Relaxed structures from a DFT study of PH adsorbed on Si-terminated PtSi(011) (axes b < a < c)

They can include metastable forms and reference structures, such as a clean host or a free molecule. Learned potentials proposed many of the starting structures, and made any amorphous part.

A slab (HPPt48Si48), relaxed in rev-vdW-DF2 with the first 48 atoms held:
98
Lattice="13.2958 0 0 -5.9615 11.8844 0 0 0 22.5" pbc="T T F"
Si 6.135 1.099 6
Si 12.101 1.52 6
Si 1.321 4.07 6
Si 7.286 4.491 6
Si -3.494 7.041 6
Si 2.472 7.462 6
Si 4.988 10.012 6
Si -2.342 10.433 6
Pt 3.877 0.831 6.859
Pt 8.06 2.352 6.859
Pt -0.938 3.802 6.859
Pt 3.245 5.323 6.859
Pt 7.544 6.773 6.859
Pt -1.569 8.294 6.859
Pt 2.729 9.744 6.859
Pt 6.912 11.265 6.859
Pt 10.164 0.376 7.21
Pt 1.167 1.826 7.21
Pt 5.35 3.347 7.21
Pt 9.648 4.797 7.21
Pt 0.535 6.318 7.21
Pt 4.834 7.768 7.21
Pt -4.279 9.289 7.21
Pt 0.019 10.739 7.21
Si 7.906 0.108 8.069
Si 10.422 2.658 8.069
Si 3.091 3.079 8.069
Si 5.607 5.629 8.069
Si -1.723 6.051 8.069
Si 0.793 8.601 8.069
Si 6.758 9.022 8.069
Si -4.021 11.572 8.069
Si 4.608 0.151 9.099
Si 7.124 2.701 9.099
Si -0.206 3.122 9.099
Si 2.31 5.672 9.099
Si 8.275 6.093 9.099
Si -2.505 8.643 9.099
Si 3.461 9.065 9.099
Si 5.977 11.615 9.099
Pt 0.567 0.984 9.958
Pt 4.866 2.433 9.958
Pt 9.049 3.955 9.958
Pt 0.051 5.405 9.958
Pt 4.234 6.926 9.958
Pt 8.533 8.376 9.958
Pt -0.58 9.897 9.958
Pt 3.719 11.347 9.958
Pt 6.95 0.472 10.265
Pt 11.173 1.971 10.256
Pt 2.138 3.442 10.271
Pt 6.359 4.937 10.255
Pt -2.679 6.418 10.262
Pt 1.546 7.913 10.265
Pt 5.807 9.377 10.253
Pt -3.272 10.886 10.271
Si 2.856 1.301 11.125
Si 8.937 1.646 11.117
Si -1.97 4.273 11.117
Si 4.13 4.612 11.123
Si 6.518 7.236 11.123
Si -0.686 7.581 11.116
Si 1.696 10.216 11.119
Si 7.779 10.565 11.146
Si -0.441 1.211 12.278
Si 5.535 1.663 12.28
Si 8.049 4.207 12.293
Si 0.718 4.608 12.286
Si 3.224 7.163 12.287
Si 9.207 7.6 12.287
Si -1.593 10.149 12.275
Si 4.375 10.554 12.299
Pt 10.507 1 13.007
Pt 5.725 3.971 13.042
Pt 10.036 5.405 13.039
Pt 0.9 6.92 13.042
Pt 5.205 8.359 13.032
Pt 0.382 11.35 13.045
Pt 1.537 2.405 13.066
Pt -3.908 9.918 13.052
Pt 3.612 0.459 13.231
Pt 7.823 1.913 13.199
Pt -1.234 3.397 13.197
Pt 3.011 4.864 13.2
Pt 7.256 6.381 13.207
Pt -1.789 7.855 13.193
Pt 2.416 9.335 13.196
Pt 6.64 10.825 13.263
Si 2.652 11.634 14.143
Si 1.372 0.181 14.159
Si 3.834 2.74 14.169
Si 9.775 3.151 14.163
Si -0.999 5.692 14.157
Si 4.958 6.115 14.156
Si 7.506 8.671 14.158
Si 0.143 9.092 14.163
H 12.536 1.046 15.583
P 7.146 11.614 15.674

A slab (HPPt48Si48), relaxed in rev-vdW-DF2 with the first 48 atoms held:
98
Lattice="13.2958 0 0 -5.9615 11.8844 0 0 0 22.5" pbc="T T F"
Si 6.135 1.099 6
Si 12.101 1.52 6
Si 1.321 4.07 6
Si 7.286 4.491 6
Si -3.494 7.041 6
Si 2.472 7.462 6
Si 4.988 10.012 6
Si -2.342 10.433 6
Pt 3.877 0.831 6.859
Pt 8.06 2.352 6.859
Pt -0.938 3.802 6.859
Pt 3.245 5.323 6.859
Pt 7.544 6.773 6.859
Pt -1.569 8.294 6.859
Pt 2.729 9.744 6.859
Pt 6.912 11.265 6.859
Pt 10.164 0.376 7.21
Pt 1.167 1.826 7.21
Pt 5.35 3.347 7.21
Pt 9.648 4.797 7.21
Pt 0.535 6.318 7.21
Pt 4.834 7.768 7.21
Pt -4.279 9.289 7.21
Pt 0.019 10.739 7.21
Si 7.906 0.108 8.069
Si 10.422 2.658 8.069
Si 3.091 3.079 8.069
Si 5.607 5.629 8.069
Si -1.723 6.051 8.069
Si 0.793 8.601 8.069
Si 6.758 9.022 8.069
Si -4.021 11.572 8.069
Si 4.608 0.151 9.099
Si 7.124 2.701 9.099
Si -0.206 3.122 9.099
Si 2.31 5.672 9.099
Si 8.275 6.093 9.099
Si -2.505 8.643 9.099
Si 3.461 9.065 9.099
Si 5.977 11.615 9.099
Pt 0.567 0.984 9.958
Pt 4.866 2.433 9.958
Pt 9.049 3.955 9.958
Pt 0.051 5.405 9.958
Pt 4.234 6.926 9.958
Pt 8.533 8.376 9.958
Pt -0.58 9.897 9.958
Pt 3.719 11.347 9.958
Pt 6.95 0.47 10.255
Pt 11.167 1.968 10.254
Pt 2.14 3.443 10.257
Pt 6.364 4.94 10.262
Pt -2.672 6.414 10.271
Pt 1.545 7.912 10.271
Pt 5.806 9.386 10.265
Pt -3.268 10.881 10.265
Si 2.851 1.299 11.118
Si 8.934 1.642 11.122
Si -1.953 4.263 11.147
Si 4.13 4.611 11.117
Si 6.51 7.243 11.116
Si -0.691 7.593 11.125
Si 1.697 10.216 11.123
Si 7.798 10.553 11.119
Si -0.436 1.214 12.299
Si 5.54 1.653 12.293
Si 8.053 4.209 12.287
Si 0.707 4.604 12.277
Si 3.223 7.164 12.286
Si 9.212 7.583 12.275
Si -1.569 10.149 12.281
Si 4.383 10.549 12.287
Pt 10.525 0.972 13.031
Pt 1.571 2.412 13.007
Pt 5.719 3.966 13.039
Pt 5.209 8.364 13.042
Pt -3.896 9.886 13.045
Pt 0.409 11.354 13.042
Pt 10.044 5.411 13.052
Pt 0.886 6.908 13.065
Pt 3.59 0.422 13.199
Pt 7.838 1.919 13.207
Pt 3.015 4.876 13.197
Pt 7.25 6.378 13.193
Pt -1.783 7.89 13.232
Pt 2.424 9.328 13.2
Pt 6.687 10.802 13.196
Pt -1.209 3.359 13.264
Si 1.302 0.158 14.144
Si 3.821 2.723 14.163
Si 9.773 3.169 14.159
Si -1.027 5.764 14.156
Si 4.961 6.115 14.158
Si 7.489 8.66 14.163
Si 0.156 9.112 14.17
Si 2.669 11.63 14.156
H 0.703 4.247 15.579
P -0.73 4.167 15.672

A slab (HPPt48Si48), relaxed in rev-vdW-DF2 with the first 48 atoms held:
98
Lattice="13.2958 0 0 -5.9615 11.8844 0 0 0 22.5" pbc="T T F"
Si 6.135 1.099 6
Si 12.101 1.52 6
Si 1.321 4.07 6
Si 7.286 4.491 6
Si -3.494 7.041 6
Si 2.472 7.462 6
Si 4.988 10.012 6
Si -2.342 10.433 6
Pt 3.877 0.831 6.859
Pt 8.06 2.352 6.859
Pt -0.938 3.802 6.859
Pt 3.245 5.323 6.859
Pt 7.544 6.773 6.859
Pt -1.569 8.294 6.859
Pt 2.729 9.744 6.859
Pt 6.912 11.265 6.859
Pt 10.164 0.376 7.21
Pt 1.167 1.826 7.21
Pt 5.35 3.347 7.21
Pt 9.648 4.797 7.21
Pt 0.535 6.318 7.21
Pt 4.834 7.768 7.21
Pt -4.279 9.289 7.21
Pt 0.019 10.739 7.21
Si 7.906 0.108 8.069
Si 10.422 2.658 8.069
Si 3.091 3.079 8.069
Si 5.607 5.629 8.069
Si -1.723 6.051 8.069
Si 0.793 8.601 8.069
Si 6.758 9.022 8.069
Si -4.021 11.572 8.069
Si 4.608 0.151 9.099
Si 7.124 2.701 9.099
Si -0.206 3.122 9.099
Si 2.31 5.672 9.099
Si 8.275 6.093 9.099
Si -2.505 8.643 9.099
Si 3.461 9.065 9.099
Si 5.977 11.615 9.099
Pt 0.567 0.984 9.958
Pt 4.866 2.433 9.958
Pt 9.049 3.955 9.958
Pt 0.051 5.405 9.958
Pt 4.234 6.926 9.958
Pt 8.533 8.376 9.958
Pt -0.58 9.897 9.958
Pt 3.719 11.347 9.958
Pt 6.949 0.47 10.255
Pt 11.167 1.966 10.252
Pt 2.14 3.444 10.254
Pt 6.363 4.939 10.262
Pt -2.671 6.414 10.269
Pt 1.544 7.912 10.272
Pt 5.806 9.386 10.265
Pt -3.268 10.881 10.265
Si 2.851 1.3 11.117
Si 8.934 1.644 11.123
Si -1.956 4.261 11.15
Si 4.129 4.612 11.117
Si 6.511 7.243 11.116
Si -0.693 7.593 11.126
Si 1.697 10.216 11.124
Si 7.798 10.553 11.119
Si -0.438 1.217 12.3
Si 5.543 1.651 12.294
Si 8.057 4.208 12.29
Si 0.705 4.606 12.277
Si 3.225 7.164 12.284
Si 9.213 7.584 12.275
Si -1.568 10.147 12.282
Si 4.384 10.549 12.286
Pt 10.526 0.971 13.029
Pt 1.568 2.414 13.006
Pt 5.72 3.965 13.04
Pt 10.045 5.412 13.039
Pt 5.209 8.364 13.043
Pt -3.894 9.887 13.045
Pt 0.41 11.352 13.044
Pt 0.888 6.907 13.059
Pt 3.589 0.423 13.199
Pt 7.841 1.92 13.207
Pt 3.014 4.877 13.196
Pt 7.25 6.378 13.191
Pt -1.78 7.889 13.236
Pt 2.425 9.327 13.201
Pt 6.688 10.803 13.196
Pt -1.214 3.364 13.272
Si 1.301 0.16 14.142
Si 3.818 2.723 14.155
Si 9.78 3.172 14.177
Si -1.022 5.762 14.164
Si 4.962 6.116 14.155
Si 7.489 8.661 14.163
Si 0.158 9.107 14.171
Si 2.671 11.631 14.154
P -0.55 4.153 15.638
H -1.881 4.218 16.192

A slab (HPPt48Si48), relaxed in rev-vdW-DF2 with the first 48 atoms held:
98
Lattice="13.2958 0 0 -5.9615 11.8844 0 0 0 22.5" pbc="T T F"
Si 6.135 1.099 6
Si 12.101 1.52 6
Si 1.321 4.07 6
Si 7.286 4.491 6
Si -3.494 7.041 6
Si 2.472 7.462 6
Si 4.988 10.012 6
Si -2.342 10.433 6
Pt 3.877 0.831 6.859
Pt 8.06 2.352 6.859
Pt -0.938 3.802 6.859
Pt 3.245 5.323 6.859
Pt 7.544 6.773 6.859
Pt -1.569 8.294 6.859
Pt 2.729 9.744 6.859
Pt 6.912 11.265 6.859
Pt 10.164 0.376 7.21
Pt 1.167 1.826 7.21
Pt 5.35 3.347 7.21
Pt 9.648 4.797 7.21
Pt 0.535 6.318 7.21
Pt 4.834 7.768 7.21
Pt -4.279 9.289 7.21
Pt 0.019 10.739 7.21
Si 7.906 0.108 8.069
Si 10.422 2.658 8.069
Si 3.091 3.079 8.069
Si 5.607 5.629 8.069
Si -1.723 6.051 8.069
Si 0.793 8.601 8.069
Si 6.758 9.022 8.069
Si -4.021 11.572 8.069
Si 4.608 0.151 9.099
Si 7.124 2.701 9.099
Si -0.206 3.122 9.099
Si 2.31 5.672 9.099
Si 8.275 6.093 9.099
Si -2.505 8.643 9.099
Si 3.461 9.065 9.099
Si 5.977 11.615 9.099
Pt 0.567 0.984 9.958
Pt 4.866 2.433 9.958
Pt 9.049 3.955 9.958
Pt 0.051 5.405 9.958
Pt 4.234 6.926 9.958
Pt 8.533 8.376 9.958
Pt -0.58 9.897 9.958
Pt 3.719 11.347 9.958
Pt 6.941 0.472 10.27
Pt 11.165 1.952 10.338
Pt 2.141 3.444 10.271
Pt 6.362 4.943 10.259
Pt -2.672 6.412 10.255
Pt 1.547 7.912 10.26
Pt 5.803 9.38 10.252
Pt -3.259 10.886 10.266
Si 2.846 1.302 11.124
Si 8.916 1.668 11.112
Si -1.971 4.274 11.138
Si 4.13 4.617 11.118
Si 6.515 7.244 11.117
Si -0.686 7.586 11.118
Si 1.694 10.213 11.102
Si 7.805 10.549 11.101
Si -0.398 1.247 12.277
Si 5.539 1.654 12.274
Si 8.046 4.219 12.283
Si 0.727 4.635 12.299
Si 3.243 7.182 12.286
Si 9.204 7.601 12.293
Si -1.568 10.138 12.292
Si 4.409 10.572 12.258
Pt 1.564 2.446 13.049
Pt 5.72 3.968 13.034
Pt 10.033 5.416 13.04
Pt 0.927 6.953 13.034
Pt 5.211 8.386 13.041
Pt 10.625 0.987 13.104
Pt -3.881 9.904 13.053
Pt 0.377 11.343 13.106
Pt 3.601 0.442 13.205
Pt 7.833 1.923 13.193
Pt -1.215 3.433 13.222
Pt 3.027 4.889 13.201
Pt 7.242 6.385 13.201
Pt -1.787 7.848 13.201
Pt 2.434 9.382 13.198
Pt 6.731 10.807 13.175
Si 2.593 11.663 14.13
Si 1.323 0.182 14.163
Si 3.835 2.736 14.163
Si 9.762 3.172 14.16
Si -0.984 5.719 14.186
Si 4.966 6.129 14.165
Si 7.501 8.663 14.17
Si 0.145 9.072 14.173
P 10.248 0.254 15.498
H 4.836 10.808 15.453

A slab (HPPt48Si48), relaxed in rev-vdW-DF2 with the first 48 atoms held:
98
Lattice="13.2958 0 0 -5.9615 11.8844 0 0 0 22.5" pbc="T T F"
Si 6.135 1.099 6
Si 12.101 1.52 6
Si 1.321 4.07 6
Si 7.286 4.491 6
Si -3.494 7.041 6
Si 2.472 7.462 6
Si 4.988 10.012 6
Si -2.342 10.433 6
Pt 3.877 0.831 6.859
Pt 8.06 2.352 6.859
Pt -0.938 3.802 6.859
Pt 3.245 5.323 6.859
Pt 7.544 6.773 6.859
Pt -1.569 8.294 6.859
Pt 2.729 9.744 6.859
Pt 6.912 11.265 6.859
Pt 10.164 0.376 7.21
Pt 1.167 1.826 7.21
Pt 5.35 3.347 7.21
Pt 9.648 4.797 7.21
Pt 0.535 6.318 7.21
Pt 4.834 7.768 7.21
Pt -4.279 9.289 7.21
Pt 0.019 10.739 7.21
Si 7.906 0.108 8.069
Si 10.422 2.658 8.069
Si 3.091 3.079 8.069
Si 5.607 5.629 8.069
Si -1.723 6.051 8.069
Si 0.793 8.601 8.069
Si 6.758 9.022 8.069
Si -4.021 11.572 8.069
Si 4.608 0.151 9.099
Si 7.124 2.701 9.099
Si -0.206 3.122 9.099
Si 2.31 5.672 9.099
Si 8.275 6.093 9.099
Si -2.505 8.643 9.099
Si 3.461 9.065 9.099
Si 5.977 11.615 9.099
Pt 0.567 0.984 9.958
Pt 4.866 2.433 9.958
Pt 9.049 3.955 9.958
Pt 0.051 5.405 9.958
Pt 4.234 6.926 9.958
Pt 8.533 8.376 9.958
Pt -0.58 9.897 9.958
Pt 3.719 11.347 9.958
Pt 6.953 0.474 10.26
Pt 11.179 1.961 10.273
Pt 2.139 3.447 10.259
Pt 6.356 4.937 10.252
Pt -2.686 6.399 10.335
Pt 1.541 7.915 10.255
Pt 5.805 9.394 10.268
Pt -3.27 10.886 10.27
Si 2.848 1.306 11.117
Si 8.944 1.635 11.103
Si -1.934 4.263 11.115
Si 4.128 4.615 11.118
Si 6.505 7.247 11.108
Si -0.684 7.582 11.139
Si 1.7 10.216 11.119
Si 7.795 10.557 11.123
Si -0.436 1.24 12.274
Si 5.537 1.665 12.284
Si 8.046 4.223 12.251
Si 0.73 4.629 12.288
Si 3.24 7.182 12.293
Si 9.201 7.632 12.277
Si -1.571 10.157 12.3
Si 4.376 10.577 12.293
Pt 1.554 2.438 13.033
Pt 5.734 3.965 13.04
Pt 0.914 6.943 13.035
Pt -3.905 9.924 13.047
Pt 0.41 11.376 13.032
Pt 10.539 0.971 13.113
Pt 9.997 5.487 13.102
Pt 5.207 8.4 13.055
Pt 3.585 0.443 13.201
Pt 7.865 1.93 13.193
Pt -1.224 3.406 13.195
Pt 3.032 4.881 13.201
Pt 7.219 6.403 13.185
Pt -1.776 7.885 13.222
Pt 2.429 9.354 13.202
Pt 6.686 10.849 13.203
Si 9.828 3.108 14.133
Si 1.299 0.202 14.164
Si 3.824 2.732 14.164
Si -0.974 5.695 14.176
Si 4.954 6.13 14.167
Si 7.478 8.699 14.16
Si 0.165 9.113 14.184
Si 2.654 11.632 14.175
P 9.238 4.845 15.425
H 10.537 4.933 16.052
